Relaxed structures from a DFT study of the coincidence interface of tetragonal MoSi2(110) with TiN(001)

They can include metastable forms and reference structures, such as a clean host or a free molecule. Learned potentials proposed many of the starting structures, and made any amorphous part.

A slab (Mo23N48Si46Ti48), relaxed in r2SCAN with the first 24 atoms held:
165
Lattice="9.0347 0 0 -2.2909 11.755 0 0 0 28.4669" pbc="T T F"
N 3.008 0.004 22.467
N 6.02 0.004 22.467
N 9.032 0.004 22.467
Ti 1.593 1.473 22.467
Ti 4.604 1.473 22.467
Ti 7.616 1.473 22.467
N 0.177 2.943 22.467
N 3.189 2.943 22.467
N 6.2 2.943 22.467
Ti 1.773 4.412 22.467
Ti 4.784 4.412 22.467
Ti 7.796 4.412 22.467
N 0.357 5.882 22.467
N 3.369 5.882 22.467
N 6.38 5.882 22.467
Ti -1.059 7.351 22.467
Ti 1.953 7.351 22.467
Ti 4.965 7.351 22.467
N 0.537 8.82 22.467
N 3.549 8.82 22.467
N 6.56 8.82 22.467
Ti -0.878 10.29 22.467
Ti 2.133 10.29 22.467
Ti 5.145 10.29 22.467
Si -0.942 9.8 6.931
Si 3.58 9.803 6.933
Si 1.256 11.069 6.938
Si 5.769 11.069 6.945
Mo 1.313 0.651 7.027
Mo 5.835 0.656 7.041
Si 3.606 1.967 6.977
Si 8.125 1.975 6.979
Si 1.272 3.246 7.011
Si 5.788 3.243 7.005
Si 1.323 5.863 7.004
Si 5.835 5.866 6.985
Si -1.004 7.146 6.962
Si 3.51 7.136 6.974
Mo 1.29 8.456 7.027
Mo 5.8 8.456 7.031
Mo 3.552 4.547 7.085
Mo 8.073 4.567 7.07
Si 0.192 0.004 9.186
Si 2.429 1.304 9.177
Si 6.951 1.277 9.21
Si 6.967 3.903 9.223
Si 0.15 5.195 9.25
Si 4.668 5.19 9.225
Si 0.177 7.83 9.174
Si 4.681 7.824 9.183
Si 2.402 9.123 9.163
Si 6.908 9.117 9.166
Mo 0.154 10.433 9.198
Mo 4.666 10.428 9.208
Si 2.423 11.752 9.182
Mo 0.174 2.61 9.252
Mo 4.695 2.594 9.274
Si 2.449 3.911 9.292
Mo 2.425 6.515 9.269
Mo 6.933 6.507 9.259
Mo 1.296 0.628 11.365
Si -0.957 7.168 11.448
Mo 1.298 8.515 11.44
Si -0.975 9.818 11.41
Mo 5.825 0.589 11.479
Si 5.839 3.149 11.482
Mo 8.069 4.558 11.5
Si 1.311 5.883 11.529
Si 5.805 5.915 11.504
Si 3.532 7.157 11.542
Mo 5.778 8.479 11.457
Si 3.555 9.766 11.451
Si 1.236 11.125 11.456
Si 5.783 11.087 11.457
Si 3.532 1.932 11.582
Si 8.132 1.981 11.587
Si 1.292 3.225 11.597
Mo 3.578 4.557 11.558
Si 0.155 0.396 13.511
Si 5.952 4.468 13.492
Si 0.138 7.96 13.548
Si 6.927 9.169 13.505
Si 0.317 4.936 13.648
Si 2.342 9.251 13.645
Si 2.345 11.663 13.621
Si 6.923 1.257 13.693
Mo 7.075 6.649 13.728
Si 4.759 7.626 13.74
Mo 0.046 10.476 13.715
Mo 4.687 2.372 13.843
Mo 2.298 6.723 13.831
Mo 4.727 10.402 13.816
Si 2.706 4.174 13.892
Ti 0.111 0.009 16.028
Ti 0.297 5.869 16.049
N -1.17 7.263 16.023
Ti 6.372 8.657 16.02
Ti 3.521 8.779 16
Ti 0.732 8.906 16.018
N -0.747 10.337 15.994
Ti 3.121 0.099 16.072
Ti 5.996 0.058 16.091
N 4.607 1.593 16.088
N 1.956 7.261 16.106
N 5.127 10.309 16.051
N 1.618 1.502 16.216
N 7.662 1.493 16.217
Ti 0.183 2.965 16.196
Ti 3.134 2.97 16.222
Ti 6.232 2.958 16.17
Ti 3.391 5.837 16.225
Ti 6.301 5.774 16.221
N 1.718 4.4 16.329
N 4.785 4.429 16.308
N 7.76 4.361 16.271
N 4.913 7.296 16.295
N 2.193 10.327 16.273
Ti -0.849 10.287 18.143
N 3.019 0.001 18.23
N 6.032 0.009 18.228
N 0.338 5.89 18.25
Ti -1.072 7.352 18.225
N 0.542 8.818 18.178
N 3.551 8.823 18.234
N 6.565 8.825 18.173
Ti 5.162 10.297 18.192
N -2.275 11.745 18.209
Ti 1.594 1.448 18.296
Ti 7.634 1.449 18.282
Ti 4.612 1.48 18.261
N 0.176 2.932 18.25
N 3.182 2.94 18.3
N 6.204 2.929 18.261
Ti 1.745 4.409 18.315
Ti 7.795 4.411 18.321
N 3.35 5.879 18.289
N 6.376 5.884 18.285
Ti 1.924 7.338 18.26
Ti 4.963 7.377 18.331
Ti 2.153 10.291 18.272
Ti 4.781 4.407 18.356
Ti 6.034 0.003 20.376
N 1.595 1.467 20.442
N 4.605 1.464 20.429
N 7.62 1.464 20.439
Ti 0.17 2.93 20.389
Ti 3.189 2.936 20.39
Ti 6.198 2.928 20.391
Ti 0.354 5.898 20.398
Ti 3.359 5.891 20.394
Ti 6.385 5.89 20.384
N -1.059 7.359 20.411
N 1.947 7.358 20.416
Ti 0.533 8.825 20.362
Ti 3.543 8.825 20.397
Ti 6.573 8.832 20.36
N -0.876 10.286 20.398
N 2.136 10.291 20.429
N 5.148 10.286 20.404
Ti 0.713 11.746 20.387
Ti -2.287 11.75 20.372
N 1.766 4.413 20.464
N 4.782 4.409 20.472
N 7.798 4.413 20.46
N 4.964 7.357 20.454

A slab (Mo24N48Si48Ti48), relaxed in r2SCAN with the first 24 atoms held:
168
Lattice="9.0347 0 0 -2.2909 11.755 0 0 0 28.4669" pbc="T T F"
N 3.001 0.01 22.467
N 6.013 0.01 22.467
N 9.024 0.01 22.467
Ti 1.586 1.479 22.467
Ti 4.597 1.479 22.467
Ti 7.609 1.479 22.467
N 0.17 2.948 22.467
N 3.181 2.948 22.467
N 6.193 2.948 22.467
Ti 1.766 4.418 22.467
Ti 4.777 4.418 22.467
Ti 7.789 4.418 22.467
N 0.35 5.887 22.467
N 3.362 5.887 22.467
N 6.373 5.887 22.467
Ti -1.066 7.356 22.467
Ti 1.946 7.356 22.467
Ti 4.957 7.356 22.467
N 0.53 8.826 22.467
N 3.542 8.826 22.467
N 6.553 8.826 22.467
Ti -0.886 10.295 22.467
Ti 2.126 10.295 22.467
Ti 5.138 10.295 22.467
Si 3.218 0.35 6.814
Si 7.736 0.348 6.794
Si 0.893 1.623 6.782
Si 5.404 1.621 6.799
Si 0.959 4.275 6.799
Si 5.47 4.273 6.782
Si 3.144 5.547 6.814
Si 7.662 5.548 6.794
Si -1.314 8.19 6.806
Si 3.2 8.189 6.806
Si 0.872 9.462 6.806
Si 5.386 9.461 6.806
Mo 3.181 2.948 6.872
Mo 7.699 2.948 6.868
Mo 0.913 6.867 6.884
Mo 5.427 6.869 6.883
Mo -1.355 10.783 6.883
Mo 3.159 10.785 6.884
Si 2.07 2.303 9.024
Si 6.58 2.302 9.013
Si -0.217 3.595 9.013
Si 4.293 3.594 9.024
Si 4.31 6.223 9.048
Si 2.028 7.514 9.039
Si 6.541 7.513 9.036
Si 2.044 10.138 9.039
Si 6.566 10.139 9.036
Si -0.238 11.428 9.048
Mo 4.306 0.997 9.077
Mo 8.835 0.988 9.056
Mo 2.057 4.899 9.077
Mo 6.562 4.908 9.056
Si -0.193 6.224 9.051
Mo -0.22 8.831 9.078
Mo 4.292 8.82 9.078
Si 4.265 11.428 9.051
Si 7.706 0.332 11.292
Si 0.923 1.637 11.292
Si 5.423 1.631 11.322
Mo 3.181 2.948 11.344
Mo 7.699 2.948 11.268
Si 0.94 4.265 11.322
Si 5.44 4.26 11.292
Si 7.691 5.565 11.292
Mo 0.914 6.833 11.293
Mo 5.425 6.852 11.321
Si -1.343 8.182 11.322
Si 5.415 9.47 11.322
Mo -1.353 10.799 11.321
Mo 3.158 10.819 11.293
Si 3.217 0.331 11.383
Si 3.145 5.565 11.383
Si 3.139 8.185 11.362
Si 0.933 9.467 11.362
Mo 8.809 0.998 13.448
Mo 6.588 4.898 13.448
Si 2.039 2.228 13.523
Si 6.61 2.317 13.456
Si -0.247 3.58 13.456
Si 4.324 3.669 13.523
Si -0.215 6.271 13.501
Mo -0.192 8.828 13.467
Mo 4.264 8.824 13.467
Si 4.287 11.381 13.501
Si 4.325 6.227 13.58
Si 6.562 7.481 13.592
Si 6.544 10.171 13.592
Si -0.253 11.424 13.58
Mo 4.335 1.089 13.75
Mo 2.028 4.807 13.75
Si 2.013 7.507 14.081
Si 2.059 10.144 14.081
Ti 6.553 8.826 15.846
Ti 3.181 2.948 15.922
N 4.576 1.426 16.047
Ti 0.186 2.889 16.049
Ti 6.177 3.008 16.049
N 1.787 4.47 16.047
Ti 6.124 0.1 16.139
Ti 0.239 5.796 16.139
Ti 6.349 5.945 16.125
N 1.975 7.401 16.064
Ti 0.425 8.77 16.092
Ti 3.647 8.881 16.092
N 2.097 10.25 16.064
Ti -2.277 11.707 16.125
Ti 2.969 0.01 16.18
N 1.615 1.478 16.24
N 7.62 1.485 16.197
N 4.748 4.419 16.24
N 7.778 4.411 16.197
Ti 3.394 5.887 16.18
N -1.11 7.325 16.28
N 4.963 7.361 16.309
N -0.891 10.291 16.309
N 5.182 10.326 16.28
N 3.01 0.009 18.243
N 6.017 0.018 18.222
Ti 4.599 1.498 18.231
N 0.173 2.949 18.225
N 3.181 2.948 18.209
N 6.19 2.948 18.225
Ti 1.764 4.399 18.231
N 0.346 5.878 18.222
N 3.353 5.887 18.243
N 0.526 8.816 18.241
N 3.546 8.836 18.241
N -0.004 0.016 18.261
Ti 1.601 1.494 18.281
Ti 7.625 1.498 18.28
Ti 4.762 4.403 18.281
Ti 7.773 4.399 18.28
N 6.366 5.881 18.261
Ti -1.077 7.364 18.304
Ti 1.955 7.379 18.273
Ti 4.967 7.381 18.315
N 6.553 8.826 18.29
Ti -0.896 10.27 18.315
Ti 2.117 10.273 18.273
Ti 5.149 10.288 18.304
Ti 3.009 0.014 20.365
Ti 6.011 0.014 20.366
Ti 9.029 0.017 20.393
N 1.589 1.481 20.44
N 4.598 1.483 20.409
N 7.607 1.48 20.441
Ti 0.167 2.943 20.375
Ti 3.181 2.948 20.396
Ti 6.195 2.954 20.375
N 1.765 4.414 20.409
N 4.773 4.416 20.44
N 7.791 4.417 20.441
Ti 0.352 5.882 20.366
Ti 3.354 5.883 20.365
Ti 6.368 5.88 20.393
N 1.944 7.353 20.432
Ti 0.534 8.826 20.383
Ti 3.538 8.825 20.383
Ti 6.553 8.826 20.42
N 2.128 10.299 20.432
N -1.066 7.355 20.454
N 4.957 7.357 20.46
N -0.885 10.295 20.46
N 5.138 10.297 20.454

A slab (Mo25N48Si50Ti48), relaxed in r2SCAN with the first 24 atoms held:
171
Lattice="9.0347 0 0 -2.2909 11.755 0 0 0 28.4669" pbc="T T F"
N 3.009 0.004 22.467
N 6.021 0.004 22.467
N 9.032 0.004 22.467
Ti 1.593 1.473 22.467
Ti 4.605 1.473 22.467
Ti 7.616 1.473 22.467
N 0.178 2.943 22.467
N 3.189 2.943 22.467
N 6.201 2.943 22.467
Ti 1.773 4.412 22.467
Ti 4.785 4.412 22.467
Ti 7.797 4.412 22.467
N 0.358 5.881 22.467
N 3.369 5.881 22.467
N 6.381 5.881 22.467
Ti -1.058 7.351 22.467
Ti 1.954 7.351 22.467
Ti 4.965 7.351 22.467
N 0.538 8.82 22.467
N 3.549 8.82 22.467
N 6.561 8.82 22.467
Ti -0.878 10.29 22.467
Ti 2.134 10.29 22.467
Ti 5.145 10.29 22.467
Si 0.468 4.817 6.147
Si 2.664 6.094 6.137
Si 7.245 8.753 6.15
Si 2.758 0.91 6.207
Si 7.256 0.899 6.189
Si 0.409 2.18 6.19
Si 4.943 2.186 6.227
Si 4.989 4.816 6.201
Si 7.177 6.082 6.182
Mo 0.431 7.421 6.247
Mo 4.957 7.417 6.241
Si 2.727 8.756 6.174
Si 0.403 10.027 6.157
Si 4.915 10.021 6.179
Mo 2.713 3.494 6.272
Mo 7.208 3.487 6.286
Mo -1.83 11.355 6.269
Mo 2.691 11.354 6.28
Si 1.589 0.221 8.426
Si 1.598 2.858 8.404
Si -0.718 4.135 8.409
Si 3.816 4.139 8.445
Mo 1.56 5.456 8.413
Si -0.691 6.783 8.399
Si 3.847 6.782 8.373
Si 1.549 8.078 8.395
Si 6.063 8.066 8.384
Mo -0.692 9.391 8.427
Mo 3.82 9.386 8.448
Si 1.583 10.7 8.425
Si 6.086 10.695 8.408
Si 6.091 0.232 8.451
Mo 3.846 1.544 8.493
Mo 8.352 1.54 8.471
Si 6.111 2.855 8.485
Mo 6.085 5.454 8.467
Si 0.482 2.024 10.587
Si 0.374 4.956 10.572
Si 2.685 6.118 10.568
Mo 0.423 7.45 10.646
Mo 4.946 7.437 10.641
Si 7.245 8.731 10.614
Mo 2.689 3.493 10.695
Si 4.966 4.805 10.731
Si 2.693 8.742 10.728
Si 0.45 10.041 10.7
Si 4.95 10.025 10.733
Mo -1.826 11.315 10.692
Mo 2.703 11.349 10.733
Si 2.77 0.917 10.794
Si 7.235 0.878 10.788
Si 4.966 2.21 10.796
Mo 7.244 3.503 10.77
Si 7.175 6.127 10.779
Si 0.546 3.433 12.355
Si 3.656 6.725 12.717
Mo 1.537 5.568 12.762
Si 6.227 8.182 12.775
Mo -0.67 9.346 12.834
Si 1.659 0.036 12.871
Si 3.75 4.137 12.945
Mo 3.842 9.306 12.917
Mo 8.401 1.447 13.022
Mo 3.876 1.5 13.049
Mo 5.967 5.603 12.976
Si 1.509 8.109 13.028
Si 1.619 10.63 13.046
Si 6.137 10.66 13.048
Si 6.087 0.162 13.057
Si 6.155 2.851 13.097
Si -0.659 6.791 13.059
Mo 7.96 4.368 14.079
Si 1.622 1.789 14.356
Si 4.908 7.473 14.465
Si 1.584 4.136 14.571
Ti 6.183 2.907 16.131
N 7.796 4.397 16.144
Ti 6.349 5.802 16.085
Ti 0.362 5.988 16.077
Ti 6.035 0.02 16.188
N 4.612 1.444 16.166
N 7.572 1.41 16.179
N 1.597 1.457 16.166
Ti 0 2.787 16.174
Ti 3.375 2.962 16.21
N 4.786 4.414 16.181
Ti 3.347 5.902 16.226
N -1.052 7.373 16.187
N 1.967 7.381 16.173
N 4.983 7.383 16.222
Ti 0.533 8.832 16.17
Ti 3.459 8.879 16.182
Ti 6.679 8.893 16.186
N -0.868 10.307 16.159
N 2.125 10.302 16.163
N 5.154 10.287 16.188
Ti 0.736 11.704 16.177
Ti 6.683 11.685 16.15
N 1.812 4.416 16.281
N 3.008 0.003 18.235
N 6.205 2.942 18.234
Ti 7.812 4.422 18.202
N 0.355 5.882 18.232
N 3.372 5.887 18.247
N 6.384 5.879 18.233
N 0.534 8.822 18.236
N 6.577 8.826 18.24
N 3.729 11.75 18.247
N 6.738 11.753 18.229
Ti 1.592 1.48 18.28
Ti 4.594 1.456 18.301
Ti 7.599 1.454 18.321
N 0.16 2.932 18.258
N 3.204 2.943 18.261
Ti 1.757 4.395 18.302
Ti 4.802 4.418 18.314
Ti -1.066 7.336 18.296
Ti 1.95 7.358 18.294
Ti 4.98 7.368 18.272
N 3.545 8.823 18.252
Ti -0.868 10.3 18.296
Ti 2.137 10.293 18.315
Ti 5.142 10.275 18.292
Ti 3.003 0.002 20.366
Ti 6.033 0.017 20.364
Ti 9.028 0.001 20.374
N 1.594 1.474 20.431
N 4.604 1.471 20.449
N 7.619 1.476 20.447
Ti 0.17 2.938 20.387
Ti 3.197 2.947 20.37
Ti 6.202 2.944 20.384
N 1.767 4.409 20.44
N 4.789 4.416 20.449
N 7.798 4.412 20.41
Ti 0.357 5.886 20.391
Ti 3.365 5.879 20.366
Ti 6.383 5.88 20.385
N -1.062 7.347 20.438
N 1.951 7.35 20.447
N 4.969 7.35 20.437
Ti 0.529 8.81 20.369
Ti 3.548 8.814 20.372
Ti 6.574 8.824 20.373
N -0.874 10.292 20.448
N 2.135 10.29 20.455
N 5.143 10.284 20.452

A slab (Mo24N48Si48Ti48), relaxed in r2SCAN with the first 24 atoms held:
168
Lattice="9.0347 0 0 -2.2909 11.755 0 0 0 28.4669" pbc="T T F"
N 3.009 0.003 22.467
N 6.021 0.003 22.467
N 9.033 0.003 22.467
Ti 1.594 1.472 22.467
Ti 4.605 1.472 22.467
Ti 7.617 1.472 22.467
N 0.178 2.941 22.467
N 3.19 2.941 22.467
N 6.201 2.941 22.467
Ti 1.774 4.411 22.467
Ti 4.785 4.411 22.467
Ti 7.797 4.411 22.467
N 0.358 5.88 22.467
N 3.37 5.88 22.467
N 6.381 5.88 22.467
Ti -1.058 7.35 22.467
Ti 1.954 7.35 22.467
Ti 4.966 7.35 22.467
N 0.538 8.819 22.467
N 3.55 8.819 22.467
N 6.561 8.819 22.467
Ti -0.877 10.288 22.467
Ti 2.134 10.288 22.467
Ti 5.146 10.288 22.467
Si 2.756 0.837 6.792
Si 7.279 0.836 6.793
Si 0.431 2.107 6.792
Si 4.943 2.108 6.793
Si 0.493 4.76 6.813
Si 5.008 4.759 6.805
Si 2.68 6.033 6.824
Si 7.196 6.032 6.814
Si 2.735 8.667 6.814
Si 7.252 8.666 6.824
Si 0.403 9.939 6.813
Si 4.923 9.94 6.805
Mo 2.715 3.44 6.891
Mo 7.239 3.436 6.888
Mo 0.448 7.35 6.913
Mo 4.966 7.35 6.915
Mo -1.819 11.259 6.891
Mo 2.693 11.264 6.888
Si 1.584 0.159 9.032
Si 6.1 0.155 9.023
Si 1.604 2.786 9.032
Si 6.122 2.789 9.023
Si -0.682 4.081 9.032
Si 3.826 4.075 9.035
Si 1.578 10.619 9.032
Si 6.105 10.624 9.035
Mo 3.846 1.474 9.077
Mo 8.376 1.47 9.077
Mo 1.586 5.387 9.112
Mo 6.105 5.389 9.092
Si -0.662 6.708 9.061
Si 3.851 6.706 9.068
Si 1.558 7.991 9.061
Si 6.08 7.993 9.068
Mo -0.69 9.312 9.112
Mo 3.826 9.31 9.092
Si 2.739 0.814 11.339
Si 7.262 0.834 11.297
Si 0.449 2.13 11.339
Si 4.96 2.11 11.297
Mo 7.247 3.407 11.302
Si 0.469 4.741 11.346
Si 4.961 4.753 11.301
Si 7.23 6.048 11.346
Si 2.702 8.651 11.346
Si 4.97 9.946 11.301
Si 0.428 9.958 11.346
Mo 2.684 11.293 11.302
Mo 2.709 3.402 11.353
Si 2.692 6.033 11.396
Mo 0.448 7.35 11.366
Mo 4.966 7.35 11.35
Si 7.239 8.666 11.396
Mo -1.813 11.297 11.353
Si 6.148 0.106 13.424
Si 6.074 2.838 13.424
Si -0.741 4.135 13.532
Si 3.849 4.075 13.529
Mo 6.092 5.367 13.46
Mo 3.839 9.332 13.46
Si 1.637 10.564 13.532
Si 6.082 10.625 13.529
Si 1.549 0.237 13.589
Si 1.638 2.708 13.589
Mo 1.567 5.304 13.633
Si 3.809 6.768 13.646
Si 6.122 7.931 13.646
Mo -0.67 9.395 13.633
Mo 3.931 1.435 13.654
Mo 8.291 1.509 13.654
Si -0.656 6.71 13.657
Si 1.552 7.99 13.657
Ti 0.289 3.013 15.899
Ti 0.607 11.686 15.899
Ti 0.068 0.011 16.003
N 4.515 1.418 16.001
N 7.707 1.526 16.001
Ti 3.119 2.933 16.003
Ti 6.384 3.091 16.024
Ti 3.547 11.608 16.024
N 1.788 4.51 16.131
Ti 3.416 5.846 16.087
Ti 6.423 5.995 16.125
Ti 3.508 8.705 16.125
Ti 6.515 8.853 16.087
N -0.891 10.189 16.131
N 4.8 4.382 16.232
N 7.855 4.46 16.234
N 2.076 10.239 16.234
N 5.131 10.317 16.232
N 1.594 1.472 16.26
Ti 0.35 5.91 16.253
N -1.083 7.349 16.283
N 4.966 7.35 16.345
N 1.979 7.35 16.283
Ti 0.546 8.789 16.253
N 3 0.005 18.22
N 6.011 0.019 18.191
N 9.028 0.005 18.204
Ti 4.584 1.464 18.158
Ti 7.638 1.48 18.158
N 0.187 2.94 18.22
N 3.194 2.939 18.204
N 6.211 2.925 18.191
Ti 4.808 4.394 18.246
Ti 5.123 10.305 18.246
Ti 1.594 1.472 18.253
Ti 1.787 4.398 18.295
Ti 7.799 4.385 18.297
N 0.365 5.881 18.288
N 3.377 5.866 18.26
N 6.385 5.872 18.265
Ti -1.085 7.344 18.337
Ti 4.966 7.35 18.333
Ti 1.982 7.355 18.337
N 0.531 8.818 18.288
N 3.546 8.827 18.265
N 6.554 8.834 18.26
Ti -0.891 10.301 18.295
Ti 2.132 10.314 18.297
Ti 3.007 0.011 20.394
Ti 6.026 0.018 20.351
Ti 9.02 0.004 20.37
N 1.594 1.472 20.427
N 4.605 1.471 20.405
N 7.617 1.473 20.405
Ti 0.18 2.933 20.394
Ti 3.202 2.94 20.37
Ti 6.196 2.926 20.351
N 1.776 4.401 20.434
N 4.789 4.402 20.435
N 7.799 4.405 20.447
Ti 0.366 5.878 20.375
Ti 3.369 5.861 20.398
Ti 6.375 5.868 20.403
Ti 0.53 8.821 20.375
Ti 3.557 8.831 20.403
Ti 6.563 8.838 20.398
N -0.88 10.298 20.434
N 2.132 10.294 20.447
N 5.142 10.297 20.435
N 1.958 7.349 20.465
N 4.966 7.35 20.464
N -1.062 7.35 20.465

A slab (Mo24N48Si48Ti48), relaxed in r2SCAN with the first 24 atoms held:
168
Lattice="9.0347 0 0 -2.2909 11.755 0 0 0 28.4669" pbc="T T F"
N 3.001 0.01 22.467
N 6.013 0.01 22.467
N 9.024 0.01 22.467
Ti 1.586 1.479 22.467
Ti 4.597 1.479 22.467
Ti 7.609 1.479 22.467
N 0.17 2.948 22.467
N 3.181 2.948 22.467
N 6.193 2.948 22.467
Ti 1.766 4.418 22.467
Ti 4.777 4.418 22.467
Ti 7.789 4.418 22.467
N 0.35 5.887 22.467
N 3.362 5.887 22.467
N 6.373 5.887 22.467
Ti -1.066 7.356 22.467
Ti 1.946 7.356 22.467
Ti 4.957 7.356 22.467
N 0.53 8.826 22.467
N 3.542 8.826 22.467
N 6.553 8.826 22.467
Ti -0.886 10.295 22.467
Ti 2.126 10.295 22.467
Ti 5.138 10.295 22.467
Si 3.01 0.376 6.826
Si 7.529 0.375 6.819
Si 0.683 1.651 6.805
Si 5.194 1.651 6.813
Si 0.748 4.301 6.812
Si 5.261 4.299 6.793
Si 2.935 5.571 6.824
Si 7.455 5.573 6.802
Si -1.521 8.22 6.818
Si 2.993 8.22 6.813
Si 0.666 9.491 6.82
Si 5.181 9.49 6.814
Mo 2.969 2.972 6.888
Mo 7.491 2.972 6.884
Mo 0.706 6.896 6.893
Mo 5.221 6.896 6.891
Mo -1.561 10.812 6.898
Mo 2.954 10.817 6.899
Si 1.856 2.327 9.043
Si 6.371 2.33 9.028
Si -0.428 3.622 9.031
Si 4.078 3.617 9.035
Si 1.819 7.54 9.048
Si 6.338 7.542 9.043
Si 1.837 10.165 9.049
Si 6.362 10.17 9.049
Mo 4.096 1.024 9.092
Mo 8.627 1.016 9.084
Mo 1.846 4.924 9.089
Mo 6.355 4.934 9.064
Si -0.401 6.253 9.059
Si 4.103 6.251 9.053
Mo 4.087 8.85 9.082
Mo -0.425 8.861 9.093
Si -0.447 11.457 9.064
Si 4.06 11.456 9.069
Si 7.503 0.368 11.325
Si 5.206 1.649 11.328
Si 0.701 1.668 11.343
Mo 7.494 2.968 11.294
Si 0.726 4.289 11.342
Si 5.217 4.292 11.28
Si 7.485 5.601 11.302
Mo 0.707 6.858 11.305
Mo 5.221 6.889 11.31
Si -1.539 8.21 11.344
Si 5.223 9.498 11.318
Mo 2.952 10.839 11.301
Si 3.002 0.352 11.4
Mo 2.953 2.968 11.362
Si 2.933 5.59 11.38
Si 2.933 8.209 11.364
Si 0.727 9.493 11.374
Mo -1.563 10.841 11.351
Si 6.337 2.402 13.442
Mo 6.342 4.94 13.413
Si -0.503 3.691 13.49
Si 4.106 3.675 13.502
Si -0.41 6.284 13.543
Si 4.108 6.266 13.54
Mo -0.363 8.849 13.49
Mo 4.094 8.84 13.453
Si 4.08 11.377 13.491
Mo 8.543 1.051 13.578
Si 1.829 2.243 13.591
Si 6.379 7.501 13.602
Si 6.36 10.182 13.602
Si -0.46 11.452 13.623
Mo 4.13 1.085 13.716
Mo 1.83 4.846 13.761
Si 1.854 7.508 14.063
Si 1.901 10.14 14.079
Ti 0.259 2.918 15.891
Ti 3.139 2.917 15.923
Ti 6.516 8.818 15.867
N 4.565 1.426 16.029
Ti 3.596 8.865 16.049
Ti 6.138 0.149 16.076
N 7.675 1.486 16.079
Ti 6.284 3.068 16.109
N 1.783 4.481 16.05
Ti 6.377 5.961 16.101
N 1.959 7.392 16.068
Ti 0.403 8.771 16.149
N 2.067 10.238 16.074
Ti -2.246 11.713 16.15
N 4.768 4.404 16.212
N 7.826 4.424 16.236
Ti 0.265 5.836 16.192
Ti 3.406 5.867 16.183
Ti 0.664 11.74 16.159
N 1.613 1.463 16.279
N -1.121 7.333 16.281
N 4.945 7.347 16.313
N -0.904 10.272 16.308
N 5.152 10.331 16.278
N 3.011 0.008 18.241
N 6.019 0.023 18.206
Ti 4.604 1.488 18.196
N 0.184 2.948 18.229
N 3.192 2.948 18.205
N 6.203 2.947 18.223
N 0.353 5.883 18.245
N 3.354 5.88 18.237
N 3.539 8.834 18.237
N 9.027 0.013 18.262
Ti 1.61 1.5 18.293
Ti 7.648 1.508 18.27
Ti 1.762 4.385 18.258
Ti 4.779 4.405 18.265
Ti 7.794 4.401 18.289
N 6.368 5.881 18.26
Ti -1.095 7.355 18.319
Ti 1.96 7.38 18.272
Ti 4.964 7.382 18.31
N 0.52 8.814 18.253
N 6.544 8.827 18.288
Ti -0.903 10.27 18.324
Ti 2.118 10.278 18.28
Ti 5.121 10.282 18.278
Ti 6.196 2.952 20.347
Ti 3.01 0.013 20.372
Ti 6.012 0.015 20.368
Ti 9.027 0.016 20.383
N 1.59 1.481 20.44
N 4.602 1.483 20.407
N 7.609 1.482 20.429
Ti 0.17 2.943 20.399
Ti 3.19 2.947 20.392
N 1.768 4.413 20.413
N 4.775 4.414 20.442
N 7.793 4.417 20.445
Ti 0.356 5.883 20.365
Ti 3.359 5.884 20.36
Ti 6.364 5.875 20.399
N 1.945 7.353 20.437
Ti 0.535 8.829 20.377
Ti 3.536 8.826 20.388
Ti 6.547 8.828 20.42
N 2.13 10.299 20.429
N 5.136 10.299 20.447
N -1.068 7.355 20.458
N 4.957 7.358 20.457
N -0.887 10.295 20.464
